Relaxed structures: amorphous SiO2/HfO2 with an oxide layer of 75% In and 25% Zr

Each slab has the added oxide between SiO2 below and HfO2 above. Learned potentials melted, quenched and relaxed it. DFT then relaxed only its middle, for up to 12 steps.

A slab (Hf24In6O109Si24Zr2), relaxed in r2SCAN:
165
Lattice="10.5 0 0 0 10.5 0 0 0 29" pbc="T T F"
O 7.549 8.555 5.197
O 10.416 8.448 5.334
O 9.002 6.321 5.378
O 5.518 10.246 5.541
O 6.22 2.295 5.729
Si 8.935 7.883 5.738
O 3.552 1.296 5.839
O 8.865 1.651 5.922
O 2.024 6.709 5.991
O 2.268 9.375 5.95
O 0.997 1.225 6.067
O 0.493 4.634 6.137
Si 5.123 1.172 6.219
O 8.237 4.099 6.188
Si 1.264 8.144 6.238
Si 6.49 9.203 6.276
Si 7.66 2.62 6.441
Si 9.44 5.14 6.407
Si 2.34 0.419 6.473
Si 10.136 1.412 6.892
Si 1.809 5.321 6.857
O 5.609 8.139 7.132
O 3.163 4.462 7.159
O 8.773 8.165 7.347
O 7.305 10.165 7.324
O 9.89 0.076 7.77
O 0.75 8.021 7.787
O 5.156 1.197 7.857
O 10.246 2.674 7.92
O 9.471 5.821 7.884
O 7.465 2.416 8.045
Si 8.641 9.618 8.049
O 2.434 0.303 8.083
O 1.423 5.681 8.41
O 5.323 3.706 8.557
Si 4.047 4.688 8.552
O 4.529 6.225 8.563
Si 0.167 6.698 8.583
Si 5.025 7.752 8.607
Si 6.013 2.256 8.754
O 3.753 8.69 9.024
Si 3.447 10.24 9.318
Si 9.987 2.9 9.527
O 8.417 9.163 9.629
O 6.086 8.044 9.743
O 9.021 4.179 9.823
O 3.237 4.246 9.889
O 4.983 0.013 9.968
O 9.263 1.552 10.114
O 10.329 6.655 10.148
O 6.075 2.198 10.349
O 0.843 3.244 10.323
O 7.856 6.486 10.46
Si 7.487 8.081 10.515
O 2.587 0.257 10.592
Si 9.161 5.59 10.6
Si 5.748 0.827 11.126
Si 2.165 3.892 11.061
Si 8.757 1.163 11.61
O 7.236 0.513 11.711
O 2.728 2.58 11.911
Si 2.964 1.002 11.986
O 1.906 5.157 11.996
O 9.514 5.19 12.15
O 7.354 8.46 12.061
O 0.747 8.415 12.231
O 9.905 0.264 12.309
O 4.611 0.82 12.326
O 8.618 2.608 12.344
Si 9.457 3.797 13.016
Si 0.543 9.801 12.993
O 2.08 0.112 13.067
In 1.007 6.618 13.133
O 5.859 2.885 13.588
O 0.357 3.341 13.591
O 6.169 6.336 13.796
Hf 6.992 8.211 14.025
O 8.789 7.284 14.346
O 5.278 9.379 14.344
O 8.631 4.211 14.383
Zr 6.6 4.527 14.379
O 2.629 7.363 14.441
Hf 5.811 1.081 14.52
O 0.269 9.6 14.555
O 7.641 10.456 14.606
In 3.256 9.377 14.78
O 3.884 1.042 15.115
O 0.347 5.824 15.1
In 9.412 0.223 15.591
Hf 0.159 3.737 15.582
In 2.314 5.956 15.936
O 0.306 1.793 15.975
O 6.498 2.139 16.036
Hf 8.783 6.523 16.116
O 2.103 3.887 16.152
O 7.04 5.251 16.203
O 7.332 8.105 16.25
In 2.389 1.599 16.425
O 2.333 9.915 16.594
O 9.568 4.328 17.186
O 10.097 7.393 17.445
O 2.344 7.169 17.529
O 10.143 10.15 17.473
O 4.891 3.67 17.677
O 5.024 7.012 17.697
Hf 1.201 8.798 17.817
O 5.616 10.495 17.77
Hf 6.295 2.002 17.976
Hf 6.147 5.262 18.04
Hf 6.39 8.61 17.989
O 8.174 1.473 18.321
O 7.621 6.61 18.392
O 2.805 1.797 18.468
O 7.297 3.77 18.834
Hf 9.26 3.575 19.065
O 7.981 9.048 19.133
In 3.935 0.065 19.221
Hf 9.302 0.136 19.219
O 2.61 5.235 19.222
Hf 3.628 7.051 19.223
Zr 3.599 3.58 19.273
Hf 9.242 7.219 19.296
O 2.604 8.937 19.266
O 5.133 1.888 19.741
O 10.312 1.914 19.719
O 10.021 5.358 19.715
O 5.148 8.66 19.718
O 0.008 8.846 19.7
O 5.077 5.382 19.776
O 3.895 0.101 21.384
O 9.145 0.099 21.376
O 3.89 3.604 21.387
O 9.142 3.607 21.377
O 3.891 7.101 21.386
O 9.142 7.1 21.376
O 1.172 0.096 21.575
O 6.419 0.098 21.577
O 1.17 3.595 21.578
O 6.417 3.6 21.581
O 1.17 7.095 21.581
O 6.419 7.098 21.582
Hf 0.06 1.845 21.86
Hf 5.307 1.848 21.87
Hf 0.056 5.346 21.863
Hf 5.305 5.35 21.872
Hf 0.059 8.845 21.861
Hf 5.308 8.849 21.87
Hf 2.642 0.095 22.968
Hf 7.896 0.097 22.962
Hf 2.64 3.595 22.971
Hf 7.894 3.599 22.964
Hf 2.642 7.095 22.971
Hf 7.896 7.097 22.965
O 3.938 1.848 23.342
O 9.19 1.851 23.33
O 3.935 5.35 23.345
O 9.188 5.351 23.337
O 3.937 8.848 23.341
O 9.19 8.847 23.333
O 1.495 1.843 23.392
O 6.75 1.848 23.392
O 1.494 5.343 23.393
O 6.748 5.348 23.395
O 1.495 8.847 23.392
O 6.749 8.85 23.393

A slab (Hf24In6O109Si24Zr2), relaxed in r2SCAN:
165
Lattice="10.5 0 0 0 10.5 0 0 0 29" pbc="T T F"
O 5.884 4.93 5.249
O 6.747 2.186 5.335
O 7.482 9.965 5.402
O 4.007 6.961 5.534
O 6.456 7.503 5.547
O 4.28 2.982 5.698
O 2.08 8.963 5.742
O 2.395 1.121 5.817
Si 5.82 3.424 5.905
O 1.711 3.65 5.902
O 1.597 6.34 5.871
Si 5.43 6.338 5.977
Si 7.099 0.85 6.202
Si 2.645 7.499 6.223
Si 7.484 8.54 6.213
Si 2.865 2.581 6.338
O 9.919 5.189 6.321
O 8.898 7.745 6.26
Si 1.023 4.974 6.513
Si 1.762 10.338 6.572
O 0.201 0.15 6.902
O 5.765 0.5 7.102
O 8.332 1.097 7.222
Si 9.241 6.435 7.15
O 6.34 3.605 7.446
O 5.428 6.012 7.592
O 7.943 5.783 7.842
O 2.886 7.628 7.828
O 7.07 8.876 7.761
O 3.097 2.569 7.938
Si 9.657 0.679 8.032
O 2.472 10.2 8.016
O 1.308 4.886 8.115
Si 6.574 5.019 8.229
O 10.321 6.966 8.271
Si 6.027 9.979 8.352
Si 3.154 8.936 8.75
O 10.076 2.051 8.826
O 4.735 9.194 8.88
O 9.454 10.018 9.129
Si 2.798 3.569 9.16
Si 0.518 5.902 9.275
O 6.656 0.379 9.508
O 3.858 4.497 9.71
O 6.643 4.749 9.773
O 1.729 2.838 10.121
O 9.913 5.069 10.118
Si 0.296 2.152 10.311
O 1.491 6.485 10.349
O 2.635 8.744 10.252
Si 9.587 10.072 10.745
O 0.333 0.674 11.034
Si 6.824 0.855 11.026
O 6.555 2.447 11.139
Si 6.595 4.062 11.205
Si 2.422 7.478 11.246
O 8.363 0.456 11.405
O 9.79 8.673 11.401
O 10.059 2.991 11.518
Si 9.562 4.571 11.639
O 3.74 6.606 11.554
O 5.771 0.059 11.91
O 7.975 4.522 11.928
O 5.5 4.72 12.123
Si 4.159 5.452 12.598
O 1.769 7.916 12.638
O 10.063 5.397 12.924
O 3.096 4.28 12.961
In 10.224 8.089 13.331
In 10.107 1.386 13.442
O 4.25 8.993 13.363
Si 5.187 10.245 13.398
O 8.261 2.179 13.738
O 4.562 1.179 13.909
O 1.451 2.019 13.939
O 8.207 7.614 13.919
O 4.452 6.237 14.015
Hf 3.23 2.699 14.139
O 10.332 10.006 14.303
In 8.546 5.634 14.408
O 6.534 10.208 14.39
In 2.97 7.826 14.526
O 5.387 3.526 14.636
Zr 6.675 1.926 14.803
O 0.848 7.152 14.904
Hf 6.854 8.305 15.416
O 6.779 6.09 15.604
Zr 4.745 5.064 15.793
O 3.223 3.361 16.028
O 4.903 8.9 15.991
O 2.453 9.339 16.017
O 3.001 6.136 16.194
O 7.521 2.671 16.345
O 9.41 5.669 16.299
O 8.412 8.973 16.331
In 0.331 9.714 16.289
Hf 0.964 6.119 16.58
Si 3.802 9.685 16.885
O 3.924 0.81 17.188
O 1.155 0.854 17.485
O 5.783 4.657 17.497
O 0.671 7.885 17.46
O 1.093 4.076 17.564
O 6.507 7.705 17.577
Hf 2.421 2.403 17.694
Hf 7.645 5.847 17.681
O 6.593 0.512 17.827
O 9.135 0.486 17.754
Hf 7.924 2.157 18.214
Hf 7.849 9.271 18.305
O 8.628 4.221 18.427
O 4.05 9.3 18.492
O 8.75 7.253 18.619
O 3.986 2.587 18.986
Hf 5.129 0.695 19.113
In 5.071 7.584 19.242
Hf 0.071 0.584 19.285
Hf 10.472 3.998 19.281
O 3.853 5.883 19.294
Hf 5.026 4.376 19.364
Hf 0.028 7.804 19.383
O 9.379 2.222 19.616
O 1.372 2.403 19.64
O 0.728 5.887 19.63
O 6.469 2.361 19.662
O 6.584 5.798 19.695
O 9.274 9.463 19.691
O 1.286 9.428 19.779
O 6.361 9.426 19.776
O 0.084 0.654 21.405
O 5.336 0.651 21.407
O 0.081 4.141 21.415
O 5.331 4.141 21.409
O 0.083 7.64 21.405
O 5.334 7.641 21.402
O 2.609 0.644 21.596
O 7.859 0.647 21.603
O 2.605 4.14 21.609
O 7.856 4.144 21.612
O 2.605 7.638 21.593
O 7.856 7.646 21.6
Hf 1.489 2.391 21.895
Hf 6.741 2.395 21.897
Hf 1.488 5.888 21.894
Hf 6.741 5.894 21.892
Hf 1.493 9.392 21.882
Hf 6.743 9.396 21.89
Hf 4.075 0.641 22.986
Hf 9.328 0.645 22.99
Hf 4.076 4.139 22.992
Hf 9.325 4.143 22.998
Hf 4.074 7.638 22.982
Hf 9.325 7.644 22.987
O 0.117 9.396 23.349
O 0.117 2.391 23.369
O 2.925 2.387 23.421
O 5.365 2.393 23.366
O 8.177 2.394 23.426
O 0.115 5.896 23.366
O 2.926 5.894 23.418
O 5.364 5.893 23.358
O 8.175 5.899 23.42
O 2.926 9.389 23.407
O 5.364 9.392 23.354
O 8.178 9.395 23.418

A slab (Hf24In6O109Si24Zr2), relaxed in r2SCAN:
165
Lattice="10.5 0 0 0 10.5 0 0 0 29" pbc="T T F"
O 0.84 8.941 5.178
O 9.098 7.178 5.421
O 3.725 9.862 5.441
O 5.346 7.885 5.497
O 6.382 10.398 5.632
O 1.665 0.791 5.745
O 8.989 4.465 5.683
O 8.192 1.866 5.838
O 2.261 3.598 5.91
O 4.191 5.452 5.874
O 6.791 5.821 5.898
Si 2.143 9.735 5.883
Si 9.937 8.491 5.957
O 8.937 9.77 6.047
Si 5.168 9.394 6.065
Si 8.383 5.905 6.167
Si 7.77 0.373 6.346
Si 5.375 6.476 6.296
Si 1.586 2.216 6.507
Si 9.028 3.075 6.535
O 0.037 2.566 6.713
Si 2.922 4.879 6.701
O 1.899 6.135 6.94
O 2.336 8.826 7.244
O 10.449 7.977 7.412
Si 1.474 7.513 7.72
O 5.347 9.317 7.694
O 8.534 5.994 7.793
O 7.542 0.557 7.941
O 2.355 1.893 7.894
O 5.153 6.781 7.893
O 8.458 3.424 8.033
O 3.437 4.273 8.132
Si 5.214 8.133 8.808
Si 2.932 2.97 8.947
Si 8.52 4.809 8.903
O 1.458 7.451 9.346
Si 7.286 10.161 9.284
O 6.705 8.575 9.418
O 4.22 2.296 9.675
O 9.754 4.462 9.914
O 7.314 5.224 9.921
O 6.132 0.516 10.021
O 4.163 7.991 9.984
O 8.707 10.023 10.023
O 1.925 3.436 10.095
Si 4.747 1.069 10.575
O 3.606 10.411 10.667
Si 1.31 7.303 10.94
O 1.705 5.801 11.289
Si 3.864 8.929 11.289
O 8.681 2.35 11.415
Si 9.486 3.781 11.397
Si 1.826 4.2 11.53
Si 7.287 5.597 11.544
In 8.512 8.703 11.505
O 0.016 7.89 11.779
O 2.416 8.275 11.778
O 7.356 7.153 11.904
O 5.059 1.551 12.088
O 0.418 3.678 12.125
O 8.581 4.85 12.181
O 5.954 4.931 12.161
O 3.13 3.896 12.427
O 4.901 8.883 12.458
O 7.599 10.465 12.612
Si 8.289 1.481 12.764
Zr 4.996 3.379 12.865
O 9.744 1.08 13.35
O 7.263 2.444 13.617
In 1.33 8.253 13.734
In 5.837 10.159 13.758
O 1.25 6.182 14.14
O 1.487 2.277 14.178
Si 0.395 1.146 14.469
O 1.203 10.173 14.491
O 8.939 6.159 14.558
O 4.785 2.96 14.777
O 4.257 0.235 14.864
Si 10.406 6.118 15.119
O 2.867 8.095 15.302
O 6.478 8.571 15.361
In 2.803 2.944 15.528
O 7.128 0.586 15.569
In 6.704 2.71 15.663
O 10.143 1.321 15.889
In 7.527 6.716 15.898
O 0.323 7.557 15.889
O 6.467 4.9 15.968
Hf 2.869 10.094 15.965
O 0.442 4.975 16.161
Hf 2.298 6.406 16.227
O 3.45 4.741 16.318
Si 7.309 9.658 16.29
O 8.702 8.867 16.54
O 2.292 1.367 16.769
Hf 0.265 1.381 17.744
O 6.238 3.105 17.738
Zr 5.202 4.953 17.67
O 9.038 6.341 17.669
O 3.812 6.815 17.707
O 3.827 9.714 17.699
O 1.219 9.806 17.675
O 6.377 6.735 17.827
O 6.604 9.722 17.788
Hf 10.237 8.379 17.874
O 1.275 3.226 18.007
O 1.217 6.589 17.983
O 9.232 2.877 18.148
Hf 10.379 4.722 18.27
Hf 5.082 8.332 18.35
O 9.388 0.029 18.498
O 3.675 4.633 19.151
Hf 7.574 3.146 19.313
Hf 7.813 6.505 19.387
Hf 2.54 10.067 19.384
O 3.667 1.28 19.513
Hf 2.62 2.914 19.496
Hf 2.545 6.577 19.495
O 8.941 8.198 19.459
Hf 7.788 9.985 19.465
O 8.901 4.819 19.705
O 6.361 4.857 19.698
O 1.14 1.235 19.798
O 3.746 8.304 19.832
O 6.937 1.303 19.868
O 1.161 4.918 19.927
O 1.193 8.301 19.852
O 6.434 8.302 19.917
O 2.346 3.051 21.538
O 7.595 3.062 21.53
O 7.598 6.548 21.53
O 2.348 6.557 21.537
O 7.592 10.05 21.529
O 2.344 10.053 21.538
O 5.068 3.055 21.724
O 10.32 3.055 21.724
O 5.071 6.554 21.722
O 10.323 6.556 21.729
O 5.067 10.055 21.725
O 10.318 10.055 21.724
Hf 0.937 1.305 22.02
Hf 6.184 1.305 22.013
Hf 0.94 4.805 22.02
Hf 6.191 4.804 22.015
Hf 0.939 8.306 22.022
Hf 6.187 8.305 22.012
Hf 3.606 3.053 23.12
Hf 8.853 3.054 23.114
Hf 3.608 6.553 23.118
Hf 8.852 6.552 23.116
Hf 3.602 10.053 23.121
Hf 8.851 10.053 23.113
O 2.311 1.303 23.492
O 4.754 1.304 23.545
O 7.561 1.306 23.478
O 10.001 1.304 23.542
O 2.317 4.806 23.49
O 4.758 4.803 23.543
O 7.564 4.806 23.491
O 10.005 4.802 23.544
O 2.314 8.306 23.494
O 4.756 8.303 23.541
O 7.562 8.302 23.482
O 10.003 8.306 23.545

A slab (Hf24In6O109Si24Zr2), relaxed in r2SCAN:
165
Lattice="10.5 0 0 0 10.5 0 0 0 29" pbc="T T F"
O 9.739 0.756 5.135
O 1.187 9.284 5.265
O 8.251 6.157 5.547
O 9.006 8.667 5.463
O 8.738 3.546 5.562
Si 10.173 9.781 5.721
O 2.245 6.961 5.922
O 3.973 8.956 5.864
O 6.047 0.08 5.98
Si 9.345 2.083 6.046
O 5.645 2.652 6.072
O 3.972 4.904 6.071
O 6.487 8.022 6.133
Si 2.411 8.58 6.137
Si 8.047 7.609 6.26
Si 8.325 4.835 6.484
Si 5.438 9.182 6.54
O 3.032 2.526 6.59
O 0.265 2.458 6.712
Si 4.377 3.445 6.703
Si 6.451 1.424 6.784
O 8.058 1.578 6.906
Si 2.793 5.747 6.85
Si 1.647 2.975 7.344
O 1.712 4.614 7.322
O 6.914 4.845 7.33
O 10.213 9.863 7.342
O 9.506 5.06 7.596
O 2.159 9.079 7.673
O 8.411 7.379 7.869
O 3.34 6.514 8.163
O 5.422 9.258 8.183
O 5.941 1.275 8.317
O 4.755 3.789 8.264
O 0.404 7.352 8.266
Si 0.667 8.96 8.286
Si 9.608 6.411 8.495
Si 6.05 4.673 8.711
O 1.731 2.239 8.774
Si 5.663 10.463 9.231
O 5.568 6.113 9.29
Si 4.013 6.407 9.614
O 7.088 4.181 9.842
O 0.467 9.392 9.805
O 9.21 5.954 9.992
O 6.993 10.047 10.06
O 4.438 0.255 10.203
Si 1.742 2.375 10.388
O 3.457 5.16 10.502
O 3.792 7.742 10.51
O 0.825 3.634 10.825
Si 8.091 5.049 10.787
O 1.208 1.011 11.024
O 3.235 2.644 11.147
Si 0.235 10.219 11.162
O 9.173 0.092 11.36
Si 7.629 10.158 11.53
O 8.815 3.896 11.645
Si 3.768 4.134 11.717
O 7.346 6.09 11.763
In 4.487 0.854 12.09
Si 10.353 3.838 12.128
Si 3.789 7.946 12.117
O 5.264 4.117 12.315
O 7.438 8.69 12.253
O 6.822 0.792 12.374
O 0.66 9.401 12.459
O 5.174 7.218 12.673
Si 6.852 7.271 12.719
O 3.631 9.467 12.653
O 0.145 5.232 12.889
O 2.546 7.297 12.916
O 2.933 4.522 13.039
O 0.061 2.566 13.084
O 4.907 1.337 13.99
Hf 1.849 9.145 13.995
In 5.058 5.252 14.109
Zr 1.66 5.668 14.077
O 2.18 0.789 14.203
O 7.055 6.817 14.278
Hf 6.929 1.279 14.453
Zr 0.534 1.722 14.792
O 7.518 10.054 14.756
O 8.733 2.276 15.115
O 1.291 7.416 15.12
O 6.189 3.939 15.301
O 1.202 4.026 15.3
O 0.268 10.075 15.284
O 3.509 5.909 15.393
O 3.243 9.122 15.579
In 3.835 0.639 15.657
In 7.376 8.357 15.824
In 8.203 4.006 15.957
O 5.98 1.37 16.291
O 3.552 2.583 16.374
O 9.251 8.237 16.545
Hf 2.711 7.412 16.639
O 5.551 8.072 16.663
Si 10.426 9.312 16.696
O 0.895 1.953 16.767
Hf 5.398 3.081 17.107
Hf 2.04 3.785 17.104
O 1.235 8.647 17.465
O 7.182 4.316 17.675
O 1.81 5.802 17.722
O 3.919 0.1 17.918
O 10.133 10.483 17.871
O 3.986 4.354 18.01
O 0.037 3.865 18.07
O 7.045 9.756 18.127
Hf 5.17 9.073 18.282
Hf 0.085 1.859 18.574
O 3.879 7.464 18.615
O 2.076 2.28 19.039
O 5.9 2.282 19.021
O 8.565 2.162 19.147
O 10.109 7.216 19.227
Hf 0.241 5.473 19.368
Hf 7.342 0.525 19.535
Hf 3.814 5.653 19.455
In 0.246 9.069 19.542
Hf 7.29 3.818 19.631
Hf 3.468 0.981 19.66
O 8.947 4.801 20.122
O 5.605 4.985 20.11
O 2.019 10.232 20.082
O 5.383 10.316 20.095
O 2.05 5.107 20.188
O 9.018 10.177 20.188
O 0.232 3.424 21.77
O 3.757 3.425 21.773
O 7.245 3.422 21.776
O 0.247 8.675 21.768
O 3.767 8.676 21.766
O 7.257 8.674 21.771
O 0.248 0.702 21.961
O 3.752 0.704 21.959
O 7.251 0.704 21.968
O 0.249 5.95 21.968
O 3.755 5.951 21.969
O 7.251 5.953 21.974
Hf 2.001 10.093 22.246
Hf 5.503 10.089 22.25
Hf 1.999 4.844 22.253
Hf 5.502 4.838 22.262
Hf 8.997 4.838 22.259
Hf 8.998 10.088 22.252
Hf 0.244 2.176 23.353
Hf 3.749 2.174 23.354
Hf 7.247 2.175 23.361
Hf 0.253 7.427 23.355
Hf 3.758 7.429 23.354
Hf 7.255 7.429 23.361
O 1.991 3.474 23.72
O 5.496 3.472 23.739
O 8.99 3.472 23.737
O 2.008 8.727 23.718
O 5.508 8.726 23.729
O 9.003 8.725 23.731
O 1.998 1.034 23.771
O 5.494 1.029 23.777
O 8.999 1.029 23.779
O 2.004 6.287 23.777
O 5.502 6.284 23.785
O 9.006 6.282 23.783

A slab (Hf24In6O109Si24Zr2), relaxed in r2SCAN:
165
Lattice="10.5 0 0 0 10.5 0 0 0 29" pbc="T T F"
O 0.157 7.94 5.318
O 8.508 2.124 5.35
O 2.84 7.321 5.401
O 8 7.351 5.361
O 0.565 1.267 5.505
O 2.162 9.77 5.515
O 5.884 2.443 5.59
O 5.411 6.386 5.565
O 3.276 1.653 5.721
O 7.429 4.682 5.719
O 9.048 9.944 5.716
Si 1.643 8.293 5.898
Si 9.534 1 5.983
Si 7.337 3.072 6.024
Si 6.974 6.236 6.037
Si 9.2 8.319 5.967
Si 1.981 0.748 6.13
Si 3.934 6.487 6.26
Si 4.66 1.943 6.54
O 3.195 5.057 6.485
O 4.979 0.571 7.355
O 1.437 8.235 7.494
O 9.583 1.3 7.587
O 7.467 2.858 7.632
O 4.41 3.12 7.629
O 7.012 6.582 7.638
O 9.196 7.953 7.57
O 4.149 7.168 7.701
O 1.915 0.639 7.776
Si 3.121 4.091 7.773
O 1.792 3.168 7.905
O 7.395 0.229 8.202
Si 8.22 1.629 8.39
Si 5.835 0.018 8.608
Si 8.152 7.243 8.598
Si 1.863 1.843 8.867
O 3.243 4.964 9.137
Si 4.381 7.76 9.139
O 5.214 9.121 9.067
Si 1.31 8.313 9.154
O 8.939 6.119 9.457
O 7.524 8.263 9.65
O 3.254 1.973 9.698
O 2.898 8.062 9.795
O 0.481 9.409 9.809
O 5.636 1.094 9.873
O 8.469 1.908 9.934
O 0.758 1.698 9.984
O 5.079 6.591 10.034
O 5.295 3.793 10.198
O 0.82 6.856 10.23
Si 4.383 5.129 10.281
Si 4.675 2.283 10.383
Si 9.784 6.442 10.805
Si 7.81 8.575 11.221
Si 8.408 1.203 11.399
O 7.934 10.158 11.357
Si 0.854 1.658 11.599
O 9.135 7.712 11.601
O 3.679 5.299 11.741
O 9.791 5.212 11.822
In 2.295 7.01 11.805
O 4.227 2.435 11.986
O 9.9 1.146 12.057
O 1.219 3.164 12.064
O 6.553 8.105 12.124
O 7.367 2.071 12.245
O 2.052 0.784 12.3
O 4.518 0.044 12.529
Si 3.503 1.226 12.891
O 3.297 8.098 13.183
Zr 5.079 8.842 13.224
Zr 0.275 4.315 13.333
O 1.43 6.038 13.363
In 4.014 4.11 13.505
In 7.581 2.713 14.12
O 9.756 2.767 14.229
O 5.966 3.975 14.294
O 3.539 1.936 14.36
O 2.078 4.036 14.539
O 4.136 5.866 14.873
O 5.567 9.683 14.933
O 7.873 0.779 15.027
O 0.694 7.827 15.084
O 7.924 8.693 15.228
O 1.22 0.918 15.388
Hf 2.108 6.113 15.358
O 10.264 5.393 15.465
Si 7.009 9.986 15.588
In 5.939 5.397 15.808
Hf 9.734 1.344 15.896
In 1.665 9.444 15.924
Hf 2.18 2.643 16.049
Hf 9.411 7.681 15.958
O 8.245 3.355 16.137
O 7.974 6.01 16.061
Si 9.033 4.748 16.372
O 10.085 9.78 16.591
O 2.632 7.574 16.71
O 0.309 2.784 16.871
O 2.414 4.716 16.892
O 6.753 10.307 17.134
O 6.091 4.634 17.713
O 2.662 9.932 17.673
O 9.022 1.136 17.859
O 2.925 2.342 17.868
O 9.517 4.77 17.946
O 9.664 7.709 17.917
O 6.069 7.727 18.111
Hf 2.694 7.877 18.699
Hf 9.863 9.887 18.717
In 6.096 2.7 18.791
Hf 9.925 2.682 18.784
Hf 6.141 9.595 18.84
O 5.019 0.956 18.917
Hf 2.717 4.635 18.881
O 3.966 6.315 19.042
Hf 2.872 0.723 19.086
O 0.728 1.02 19.146
Hf 6.046 6.06 19.133
O 1.392 6.304 19.06
Hf 9.803 6.237 19.295
O 8.001 3.135 19.509
O 1 8.88 19.515
O 4.23 9.046 19.548
O 8.05 9.341 19.501
O 1.001 3.712 19.559
O 4.462 3.755 19.578
O 7.915 6.408 19.683
O 2.719 5.021 21.141
O 6.216 5.028 21.138
O 9.717 5.022 21.136
O 2.72 10.27 21.14
O 6.217 10.277 21.136
O 9.714 10.273 21.137
O 2.716 2.493 21.332
O 6.216 2.5 21.331
O 9.718 2.496 21.333
O 2.716 7.742 21.334
O 9.717 7.745 21.327
O 6.217 7.75 21.337
Hf 0.968 3.61 21.622
Hf 4.466 3.613 21.622
Hf 7.967 3.614 21.619
Hf 0.967 8.859 21.619
Hf 4.465 8.862 21.624
Hf 7.967 8.864 21.62
Hf 2.716 1.023 22.724
Hf 6.216 1.027 22.721
Hf 9.715 1.024 22.722
Hf 2.716 6.273 22.726
Hf 6.216 6.276 22.725
Hf 9.716 6.276 22.72
O 4.466 2.173 23.148
O 7.965 2.174 23.146
O 0.966 4.979 23.093
O 4.468 4.981 23.097
O 7.967 4.982 23.093
O 0.964 7.422 23.148
O 7.97 7.424 23.147
O 0.965 10.229 23.091
O 4.468 10.231 23.097
O 7.967 10.232 23.095
O 0.966 2.171 23.151
O 4.464 7.422 23.152

A slab (Hf24In6O109Si24Zr2), relaxed in r2SCAN:
165
Lattice="10.5 0 0 0 10.5 0 0 0 29" pbc="T T F"
O 2.934 7.616 5.04
O 2.021 5.082 5.193
O 2.283 10.496 5.408
O 10.009 3.853 5.559
O 4.697 5.555 5.598
Si 3.159 6.142 5.723
O 1.854 2.555 5.813
O 7.084 4.106 5.814
Si 2.674 8.983 5.921
Si 1.091 3.98 5.992
O 6.705 0.15 6.172
Si 2.622 1.268 6.391
O 4.266 1.364 6.379
Si 8.585 3.684 6.405
O 9.384 10.019 6.368
Si 6.032 5.204 6.488
O 4.204 9.258 6.499
O 8.49 2.088 6.749
O 6.965 6.523 6.741
Si 5.177 0.056 6.778
O 1.292 8.655 6.753
Si 8.154 0.487 6.899
O 9.471 7.399 6.971
Si 10.236 8.835 7.164
O 2.877 6.383 7.311
O 1.141 4.42 7.558
O 8.774 4.814 7.585
Si 8.352 6.4 7.604
O 2.164 1.002 7.951
O 5.543 4.683 7.961
O 5.476 10.496 8.341
Si 2.068 5.465 8.374
O 8.065 0.122 8.477
O 10.206 9.215 8.745
O 8.059 6.826 9.118
O 3.205 4.694 9.246
O 1.088 6.373 9.278
Si 4.824 4.884 9.382
Si 2.303 0.97 9.608
Si 9.094 10.08 9.588
Si 5.209 10.491 9.921
O 5.038 6.353 10.015
O 3.836 0.84 10.09
O 1.716 2.407 10.118
O 5.46 3.645 10.184
O 9.511 0.917 10.401
O 1.669 10.182 10.407
O 5.233 8.986 10.548
O 6.286 0.994 10.608
Si 8.315 7.388 10.604
O 8.422 9.004 10.573
Si 0.743 6.397 10.859
Si 6.266 2.561 11.054
O 7.859 2.944 11.086
O 9.662 6.643 11.158
Si 5.425 7.455 11.166
O 1.244 4.941 11.409
Si 9.116 1.992 11.534
Si 1.434 3.302 11.455
O 7.002 7.138 11.499
O 1.557 7.65 11.529
Si 1.417 9.315 11.784
O 10.458 2.813 11.942
O 10.464 9.689 12.293
O 5.468 2.65 12.453
O 2.682 3.026 12.454
O 4.595 7.193 12.498
O 8.575 1.342 12.941
O 2.515 9.483 12.987
Si 4.062 2.612 13.25
In 3.088 7.555 13.74
O 3.879 1.158 13.891
In 9.493 9.61 14.048
O 8.504 3.871 14.125
Si 8.334 2.281 14.288
O 4.266 3.77 14.388
O 9.491 7.434 14.546
O 7.562 9.385 14.61
In 9.838 5.362 14.703
O 6.805 2.126 14.836
O 1.756 6.349 14.758
Zr 2.696 10.473 15.021
O 0.734 3.83 15.208
O 0.767 9.752 15.225
O 9.392 1.562 15.289
O 7.025 5.84 15.351
O 3.343 8.649 15.544
In 6.233 0.127 15.633
Hf 6.117 4.1 15.607
In 2.644 4.574 15.575
Zr 7.595 7.652 16.007
O 2.15 1.662 16.211
In 0.552 7.827 16.166
O 4.516 5.193 16.415
O 4.319 0.229 16.525
Hf 0.27 2.279 16.498
O 5.945 8.627 16.502
O 9.867 6.082 16.721
O 5.276 2.611 16.911
O 9.129 8.796 16.924
O 7.631 3.872 17.184
O 7.432 0.689 17.254
O 2.031 7.544 17.669
Hf 3.982 8.895 17.712
Hf 3.63 1.764 17.83
O 2.662 3.79 17.767
O 10.418 0.837 17.947
O 10.33 3.607 17.955
O 7.597 6.819 18.148
Hf 8.872 5.199 18.222
Hf 6.809 2.328 18.279
O 4.801 7.106 18.331
Hf 8.823 10.14 18.337
O 2.652 10.498 18.32
Hf 4.223 5.243 18.401
O 5.647 4.078 19.047
O 5.509 9.508 18.982
O 0.209 9.082 19.339
O 5.207 1.549 19.378
Hf 1.206 3.84 19.476
Hf 1.352 7.45 19.547
Hf 6.371 7.731 19.537
Hf 1.071 0.437 19.645
O 8.014 1.3 19.62
O 0.012 5.677 19.649
O 2.616 2.16 19.703
O 2.691 5.49 19.737
O 3.131 8.524 19.89
O 7.868 9.274 19.921
O 8.076 4.675 20.069
O 0.171 2.19 20.274
Hf 6.291 0.245 20.65
O 5.271 6.106 20.76
Hf 6.273 4.142 20.991
O 7.691 7.186 21.156
O 2.155 0.084 21.37
O 5.682 8.775 21.371
O 10.166 0.059 21.493
O 1.79 3.94 21.495
O 2.009 7.199 21.51
Hf 3.367 1.947 21.632
O 6.946 2.421 21.555
Hf 9.005 5.627 21.749
O 10.052 7.418 21.747
Hf 8.972 1.805 21.784
O 4.415 3.766 21.784
Hf 3.309 5.56 21.809
Hf 3.598 8.984 21.818
O 9.661 3.723 21.988
O 4.593 0.408 22.056
O 7.665 0.221 22.152
Hf 8.668 8.927 22.155
O 7.096 5.14 22.529
Hf 6.223 7.004 22.608
O 4.228 7.151 22.87
Hf 0.973 0.157 23.082
Hf 0.798 3.772 23.189
Hf 0.912 7.31 23.208
O 2.186 1.989 23.295
O 2.267 9.036 23.448
O 10.181 1.807 23.476
O 2.178 5.415 23.518
O 10.202 5.598 23.529
O 7.498 8.131 23.56
O 10.239 9.068 23.633
